Relaxed structures: I4/mmm Sm2O2Te(103) on I-42d CuGaSe2(101)

3 cells of Sm2O2Te(103) on 3 of CuGaSe2(101), with [33-1] along [1-3-1]; the film is strained by +3.4% and −3.8% in the plane and +0.9% along its normal. The learned potential PET-MAD placed the film on the substrate, for up to three pairs of terminations. DFT then relaxed up to 6 Å on each side of the interface, with the rest of the substrate held and the rest of the film rigid, and the same atoms of each slab alone.

The interface (30 Cu, 30 Ga, 42 O, 60 Se, 42 Sm and 21 Te atoms), relaxed in r2SCAN+rVV10:
225
Lattice="8.3915 6.1885 0 -8.3915 6.1885 0 0 0 57.6" pbc="T T F"
Se -6.977 5.305 6.732
Se -1.382 5.305 6.732
Se 4.212 5.305 6.732
Se 1.314 2.914 7.743
Se -1.483 9.103 7.743
Se 4.111 9.103 7.743
Ga -5.987 7.027 7.92
Ga -0.393 7.027 7.92
Ga 5.201 7.027 7.92
Ga -2.809 4.657 8.517
Ga 2.785 4.657 8.517
Ga -0.012 10.845 8.517
Se -4.11 6.612 9.296
Se 1.484 6.612 9.296
Se 7.079 6.612 9.296
Cu 0.112 2.336 9.736
Cu -2.685 8.524 9.736
Cu 2.91 8.524 9.736
Se -1.396 4.105 10.434
Se 4.198 4.105 10.434
Se 1.401 10.294 10.434
Cu -5.627 5.978 11.049
Cu -0.032 5.978 11.049
Cu 5.562 5.978 11.049
Se 1.394 1.666 11.668
Se -1.404 7.855 11.668
Se 4.191 7.855 11.668
Ga -2.797 3.527 12.309
Ga 2.797 3.527 12.309
Ga 0 9.715 12.309
Se -4.217 5.39 12.932
Se 1.377 5.39 12.932
Se 6.971 5.39 12.932
Ga 0 1.065 13.556
Ga -2.797 7.253 13.556
Ga 2.797 7.253 13.556
Se -1.399 2.938 14.199
Se -4.196 9.126 14.199
Se 1.399 9.126 14.199
Cu -5.594 4.791 14.804
Cu 0 4.791 14.804
Cu 5.594 4.791 14.804
Se -6.971 6.654 15.428
Se -1.377 6.654 15.428
Se 4.217 6.654 15.428
Cu -2.797 2.329 16.051
Cu 2.797 2.329 16.051
Cu 0 8.518 16.051
Se -4.196 4.183 16.656
Se 1.399 4.183 16.656
Se -1.399 10.371 16.656
Ga -2.797 6.055 17.299
Ga 2.797 6.055 17.299
Ga 0 12.244 17.299
Se -1.42 1.73 17.923
Se -4.217 7.919 17.923
Se 1.377 7.919 17.923
Ga 0 3.593 18.546
Ga -2.797 9.782 18.546
Ga 2.797 9.782 18.546
Se -6.993 5.466 19.189
Se -1.399 5.466 19.189
Se 4.196 5.466 19.189
Cu -5.594 7.32 19.794
Cu 0 7.32 19.794
Cu 5.594 7.32 19.794
Se 1.42 2.994 20.418
Se -1.377 9.183 20.418
Se 4.217 9.183 20.418
Cu -2.797 4.858 21.042
Cu 2.797 4.858 21.042
Cu 0 11.046 21.042
Se -4.196 6.711 21.646
Se 1.399 6.711 21.646
Se 6.993 6.711 21.646
Ga 0 2.396 22.289
Ga -2.797 8.584 22.289
Ga 2.797 8.584 22.289
Se -1.42 4.259 22.913
Se 4.174 4.259 22.913
Se 1.377 10.447 22.913
Ga -5.594 6.122 23.537
Ga 0 6.122 23.537
Ga 5.594 6.122 23.537
Se 1.399 1.806 24.18
Se -1.399 7.995 24.18
Se 4.196 7.995 24.18
Cu -2.797 3.66 24.784
Cu 2.797 3.66 24.784
Cu 0 9.848 24.784
Se -4.174 5.523 25.408
Se 1.42 5.523 25.408
Se 7.014 5.523 25.408
Cu -2.808 7.383 26.019
Cu 2.82 7.351 26.021
Cu 0.037 1.173 26.071
Se -1.397 3.036 26.591
Se 1.452 9.237 26.565
Se -4.171 9.267 26.606
Ga -5.623 4.946 27.278
Ga -0.006 4.88 27.278
Ga 5.655 4.893 27.314
Se 4.244 6.778 27.838
Se -1.426 6.768 27.861
Se -6.949 6.852 27.967
Ga 0.077 8.606 28.431
Ga -2.784 2.524 28.5
Ga 2.923 2.524 28.558
Se 1.317 4.235 29.233
Se -4.213 4.41 29.191
Se -1.247 10.521 29.171
Cu 2.52 6.251 29.255
Cu -0.286 0.287 29.495
Cu -3.11 6.52 29.501
Se 1.192 7.804 30.328
Se -1.756 1.819 30.485
Se -4.097 8.387 30.514
Cu 2.99 9.283 30.644
Cu -0.38 3.687 30.863
Cu -1.888 9.102 31.035
O 3.032 4.821 32.473
O 3.09 8.953 32.548
O -5.45 6.744 32.716
Sm 2.268 2.69 33.032
Te -0.53 4.847 33.08
Sm 2.25 6.811 33.094
Sm -3.128 2.722 33.208
Sm 5.147 4.79 33.232
Sm -3.275 6.844 33.233
Te -0.61 8.963 33.223
Te -0.455 0.587 33.407
Sm -6.161 4.781 33.354
O -3.969 4.761 33.945
O 4.375 6.872 33.881
O -4.08 8.917 33.937
O -2.739 2.723 35.444
O -2.766 6.85 35.441
O 5.576 4.798 35.461
Te 2.094 4.824 36.048
Sm -0.568 2.704 36.095
Sm -0.604 6.873 36.11
Te 2.081 8.913 36.059
Sm -0.635 11.005 36.113
Sm -3.52 4.778 36.197
Te -6.23 6.818 36.222
Sm 4.837 6.868 36.158
Sm -3.563 8.911 36.184
O -1.356 4.791 36.847
O 6.986 6.86 36.894
O -1.396 8.915 36.872
O -0.074 2.692 38.326
O -0.075 6.817 38.326
O -0.074 10.943 38.326
Sm 2.011 2.559 39.002
Sm 2.011 6.684 39.002
Sm 2.011 10.81 39.002
Sm -0.829 0.765 39.124
Te -3.603 2.696 39.062
Te 4.789 4.758 39.062
Sm -0.829 4.891 39.124
Te -3.602 6.821 39.062
Sm -0.829 9.017 39.124
O 1.257 4.756 39.8
O -7.134 6.819 39.8
O 1.257 8.882 39.8
O 2.564 2.692 41.253
O -5.828 4.755 41.253
O 2.564 6.817 41.253
Sm -3.742 4.622 41.929
Sm 4.649 6.684 41.929
Sm -3.742 8.747 41.929
Te -0.964 2.696 41.99
Te -0.964 6.821 41.99
Te -0.964 10.947 41.99
Sm 1.809 4.891 42.051
Sm -6.583 6.954 42.051
Sm 1.809 9.016 42.051
O 3.895 4.756 42.728
O -4.496 6.819 42.728
O 3.895 8.882 42.728
O -3.19 4.755 44.18
O 5.202 6.817 44.18
O -3.19 8.88 44.18
Te 1.674 2.696 44.917
Sm -1.104 4.622 44.857
Sm 7.287 6.684 44.857
Te 1.674 6.821 44.917
Sm -1.104 8.747 44.857
Te 1.674 10.947 44.917
Sm 4.447 4.891 44.978
Sm -3.944 6.954 44.978
Sm 4.447 9.017 44.978
O -1.858 2.694 45.655
O -1.858 6.819 45.655
O -1.858 10.945 45.655
O -0.55 0.592 47.013
O -0.55 4.717 47.013
O -0.55 8.843 47.013
Sm 1.548 4.719 47.634
Sm -6.844 6.781 47.634
Sm 1.548 8.844 47.634
Sm -1.296 2.649 47.781
Te -4.034 4.83 47.769
Sm -1.296 6.775 47.781
Te 4.357 6.893 47.769
Te -4.034 8.955 47.769
Sm -1.296 10.9 47.781
O 0.851 2.65 48.323
O 0.851 6.776 48.323
O 0.851 10.901 48.323
O 2.068 4.717 49.826
O -6.324 6.78 49.826
O 2.068 8.843 49.826
Sm 1.299 2.648 50.439
Sm 1.299 6.774 50.439
Sm 1.299 10.899 50.439
Sm 4.109 4.689 50.54
Sm -4.282 6.752 50.54
Sm 4.11 8.815 50.54
Te -1.356 4.66 50.597
Te 7.035 6.723 50.597
Te -1.356 8.786 50.597
O 3.369 2.654 51.179
O -5.023 4.717 51.179
O 3.369 6.779 51.179

The strained slab of I4/mmm Sm2O2Te(103) alone (42 O, 42 Sm and 21 Te atoms), relaxed in r2SCAN+rVV10:
105
Lattice="8.3915 6.1885 0 -8.3915 6.1885 0 0 0 32" pbc="T T F"
O 3.048 4.819 6.556
O -5.343 6.882 6.555
O 3.048 8.945 6.556
Te -0.572 0.691 7.215
Sm 2.249 2.739 7.223
Sm -6.142 4.802 7.223
Te -0.572 4.816 7.215
Sm 2.249 6.865 7.223
Te -0.572 8.942 7.215
Sm -3.216 2.758 7.329
Sm 5.175 4.821 7.328
Sm -3.216 6.883 7.329
O -4.037 4.821 7.992
O 4.354 6.884 7.991
O -4.037 8.947 7.991
O -2.795 2.765 9.522
O 5.597 4.828 9.522
O -2.795 6.89 9.522
Sm -0.605 2.771 10.111
Te 2.109 4.841 10.123
Te -6.283 6.904 10.124
Sm -0.605 6.897 10.111
Te 2.109 8.966 10.124
Sm -0.605 11.022 10.111
Sm -3.552 4.826 10.257
Sm 4.84 6.889 10.257
Sm -3.552 8.952 10.257
O -1.388 4.829 10.903
O 7.004 6.892 10.903
O -1.388 8.955 10.903
O -0.082 2.728 12.344
O -0.082 6.854 12.344
O -0.082 10.979 12.344
Sm 2.004 2.595 13.02
Sm 2.004 6.721 13.02
Sm 2.004 10.846 13.02
Sm -0.837 0.801 13.142
Te -3.61 2.732 13.08
Te 4.781 4.795 13.08
Sm -0.837 4.927 13.142
Te -3.61 6.857 13.08
Sm -0.837 9.053 13.142
O 1.25 4.793 13.818
O -7.142 6.855 13.818
O 1.25 8.918 13.818
O 2.556 2.728 15.271
O -5.835 4.791 15.271
O 2.556 6.854 15.271
Sm -3.75 4.658 15.947
Sm 4.642 6.721 15.947
Sm -3.75 8.783 15.947
Te -0.972 2.732 16.007
Te -0.972 6.857 16.007
Te -0.972 10.983 16.007
Sm 1.801 4.927 16.069
Sm -6.59 6.99 16.069
Sm 1.801 9.053 16.069
O 3.888 4.793 16.745
O -4.503 6.856 16.745
O 3.888 8.918 16.745
O -3.197 4.791 18.198
O 5.194 6.854 18.198
O -3.197 8.916 18.198
Te 1.666 2.732 18.934
Sm -1.112 4.658 18.874
Sm 7.28 6.721 18.874
Te 1.666 6.857 18.934
Sm -1.112 8.783 18.874
Te 1.666 10.983 18.934
Sm 4.439 4.927 18.996
Sm -3.952 6.99 18.996
Sm 4.44 9.053 18.996
O -1.865 2.73 19.673
O -1.865 6.856 19.673
O -1.865 10.981 19.673
O -0.558 0.628 21.03
O -0.557 4.754 21.03
O -0.557 8.879 21.03
Sm 1.54 4.755 21.652
Sm -6.851 6.818 21.652
Sm 1.54 8.88 21.652
Sm -1.303 2.685 21.799
Te -4.042 4.866 21.786
Sm -1.303 6.811 21.799
Te 4.35 6.929 21.786
Te -4.042 8.992 21.786
Sm -1.303 10.937 21.799
O 0.844 2.686 22.341
O 0.844 6.812 22.341
O 0.844 10.938 22.341
O 2.06 4.754 23.843
O -6.331 6.816 23.843
O 2.06 8.879 23.843
Sm 1.292 2.684 24.457
Sm 1.292 6.81 24.457
Sm 1.292 10.936 24.457
Te -1.364 4.696 24.615
Sm 4.102 4.725 24.558
Sm -4.289 6.788 24.558
Te 7.028 6.759 24.615
Te -1.364 8.822 24.615
Sm 4.102 8.851 24.558
O 3.361 2.69 25.196
O -5.03 4.753 25.196
O 3.361 6.816 25.196

The interface (30 Cu, 30 Ga, 42 O, 60 Se, 42 Sm and 21 Te atoms), relaxed in r2SCAN+rVV10:
225
Lattice="8.3915 6.1885 0 -8.3915 6.1885 0 0 0 57.6" pbc="T T F"
Se -1.78 1.667 6.726
Se -4.577 7.855 6.726
Se 1.018 7.855 6.726
Cu -0.081 0.382 7.416
Cu -2.878 6.571 7.416
Cu 2.717 6.571 7.416
Cu -0.322 2.949 8.012
Cu -3.119 9.137 8.012
Cu 2.475 9.137 8.012
Se -6.889 5.226 8.309
Se -1.294 5.226 8.309
Se 4.3 5.226 8.309
Ga -5.51 7.199 8.818
Ga 0.085 7.199 8.818
Ga 5.679 7.199 8.818
Se 1.42 2.841 9.562
Se -1.377 9.029 9.562
Se 4.217 9.029 9.562
Ga -2.793 4.752 10.159
Ga 2.802 4.752 10.159
Ga 0.004 10.941 10.159
Se -4.199 6.607 10.797
Se 1.395 6.607 10.797
Se 6.989 6.607 10.797
Cu -0.005 2.265 11.401
Cu -2.803 8.454 11.401
Cu 2.792 8.454 11.401
Se -1.377 4.126 12.024
Se 4.217 4.126 12.024
Se 1.42 10.314 12.024
Cu -5.594 5.989 12.648
Cu 0 5.989 12.648
Cu 5.594 5.989 12.648
Se 1.399 1.654 13.253
Se -1.399 7.842 13.253
Se 4.196 7.842 13.253
Ga -2.797 3.527 13.896
Ga 2.797 3.527 13.896
Ga 0 9.715 13.896
Se -4.217 5.39 14.52
Se 1.377 5.39 14.52
Se 6.971 5.39 14.52
Ga 0 1.065 15.143
Ga -2.797 7.253 15.143
Ga 2.797 7.253 15.143
Se -1.399 2.938 15.787
Se -4.196 9.126 15.787
Se 1.399 9.126 15.787
Cu -5.594 4.791 16.391
Cu 0 4.791 16.391
Cu 5.594 4.791 16.391
Se -6.971 6.654 17.015
Se -1.377 6.654 17.015
Se 4.217 6.654 17.015
Cu -2.797 2.329 17.639
Cu 2.797 2.329 17.639
Cu 0 8.518 17.639
Se -4.196 4.183 18.243
Se 1.399 4.183 18.243
Se -1.399 10.371 18.243
Ga -2.797 6.055 18.886
Ga 2.797 6.055 18.886
Ga 0 12.244 18.886
Se -1.42 1.73 19.51
Se -4.217 7.919 19.51
Se 1.377 7.919 19.51
Ga 0 3.593 20.134
Ga -2.797 9.782 20.134
Ga 2.797 9.782 20.134
Se -6.993 5.466 20.777
Se -1.399 5.466 20.777
Se 4.196 5.466 20.777
Cu -5.594 7.32 21.381
Cu 0 7.32 21.381
Cu 5.594 7.32 21.381
Se 1.42 2.994 22.005
Se -1.377 9.183 22.005
Se 4.217 9.183 22.005
Cu -2.797 4.858 22.629
Cu 2.797 4.858 22.629
Cu 0 11.046 22.629
Se -4.196 6.711 23.233
Se 1.399 6.711 23.233
Se 6.993 6.711 23.233
Ga 0 2.396 23.876
Ga -2.797 8.584 23.876
Ga 2.797 8.584 23.876
Se -1.42 4.259 24.5
Se 4.174 4.259 24.5
Se 1.377 10.447 24.5
Ga -5.594 6.122 25.124
Ga 0 6.122 25.124
Ga 5.594 6.122 25.124
Se 1.388 1.798 25.771
Se -1.411 7.987 25.779
Se 4.212 7.979 25.771
Cu -2.869 3.716 26.345
Cu 2.86 3.594 26.428
Cu 0.039 9.785 26.472
Se 1.509 5.534 26.924
Se 6.926 5.44 27.018
Se -4.166 5.631 26.957
Cu -0.06 1.11 27.543
Cu -2.79 7.49 27.719
Cu 3.075 7.2 27.779
Se -1.454 2.978 28.12
Se 1.743 9.205 28.059
Se 4.117 3.049 28.417
Ga -0.026 4.833 28.627
Ga -5.673 5.123 28.791
Ga 5.496 5.033 28.986
Ga -0.329 8.729 29.009
Se -7.283 6.705 29.512
Se -1.329 6.682 29.478
Se 4.276 6.927 29.853
Ga 2.485 2.374 30.201
Ga -2.748 2.806 30.166
Se -3.986 4.822 30.396
Se -1.271 10.252 30.503
Se 1.261 4.391 30.55
O -2.087 2.854 31.909
O 6.108 5.451 32.648
O -2.276 7.49 32.563
Te -5.719 7.665 32.769
Sm -0.086 3.29 33.074
Sm -3.118 5.577 33.087
Sm -3.006 9.579 33.113
Sm -0.087 11.577 33.122
Sm -0.104 7.449 33.153
Sm 5.312 7.379 33.196
Te 2.549 9.518 33.254
Te 2.646 5.479 33.462
O -0.977 5.293 33.72
O -0.859 1.27 33.854
O -0.891 9.522 33.859
O 0.379 3.3 35.326
O 0.375 11.577 35.342
O 0.269 7.403 35.367
Te -3.138 3.23 35.99
Sm 2.53 3.347 36.04
Te -3.226 7.326 35.954
Sm 2.469 7.414 36.044
Sm -0.402 1.249 36.109
Sm -5.877 5.303 36.061
Sm -0.44 5.318 36.052
Sm -0.434 9.512 36.099
Te 5.298 5.294 36.159
O 1.685 5.359 36.847
O -6.624 7.426 36.759
O 1.704 9.489 36.839
O 3.046 3.338 38.265
O -5.345 5.401 38.265
O 3.046 7.464 38.265
Sm -3.259 5.534 38.941
Sm 5.132 7.597 38.941
Sm -3.26 9.66 38.941
Te -0.482 3.334 39.001
Te -0.482 7.46 39.001
Te -0.482 11.586 39.001
Sm 2.292 5.265 39.063
Sm -6.1 7.328 39.063
Sm 2.292 9.39 39.063
O -4.013 3.336 39.739
O 4.378 5.399 39.739
O -4.013 7.462 39.739
O -2.707 5.401 41.192
O 5.684 7.464 41.192
O -2.707 9.527 41.192
Sm -0.621 1.408 41.868
Te 2.156 3.334 41.929
Te -6.235 5.397 41.929
Sm -0.621 5.534 41.868
Te 2.156 7.46 41.929
Sm -0.621 9.66 41.868
Sm -3.462 3.202 41.99
Sm 4.93 5.265 41.99
Sm -3.462 7.328 41.99
O -1.375 3.336 42.667
O 7.016 5.399 42.667
O -1.375 7.462 42.667
O -0.069 1.276 44.119
O -0.069 5.401 44.119
O -0.069 9.527 44.119
Sm 2.017 5.534 44.796
Sm -6.375 7.597 44.796
Sm 2.017 9.66 44.796
Sm -0.824 3.202 44.918
Te -3.597 5.397 44.856
Sm -0.824 7.328 44.918
Te 4.794 7.46 44.856
Te -3.597 9.523 44.856
Sm -0.824 11.453 44.918
O 1.263 3.336 45.594
O -7.129 5.399 45.594
O 1.263 7.462 45.594
O 2.571 5.438 46.952
O -5.821 7.501 46.952
O 2.571 9.564 46.952
Sm -3.723 3.374 47.573
Sm 4.669 5.437 47.573
Sm -3.723 7.5 47.573
Te -0.913 1.2 47.708
Sm 1.825 3.381 47.72
Te -0.913 5.326 47.708
Sm -6.566 5.444 47.72
Sm 1.825 7.507 47.72
Te -0.913 9.452 47.708
O 3.972 3.38 48.262
O -4.419 5.443 48.262
O 3.972 7.505 48.262
O -3.203 3.375 49.765
O 5.189 5.438 49.765
O -3.203 7.501 49.765
Sm 4.42 3.382 50.378
Sm -3.971 5.445 50.378
Sm 4.42 7.507 50.378
Te 1.764 1.37 50.536
Sm -1.161 3.404 50.479
Te 1.764 5.496 50.536
Sm 7.23 5.467 50.479
Sm -1.161 7.529 50.479
Te 1.764 9.621 50.536
O -1.902 5.439 51.118
O 6.489 7.502 51.118
O -1.902 9.565 51.118
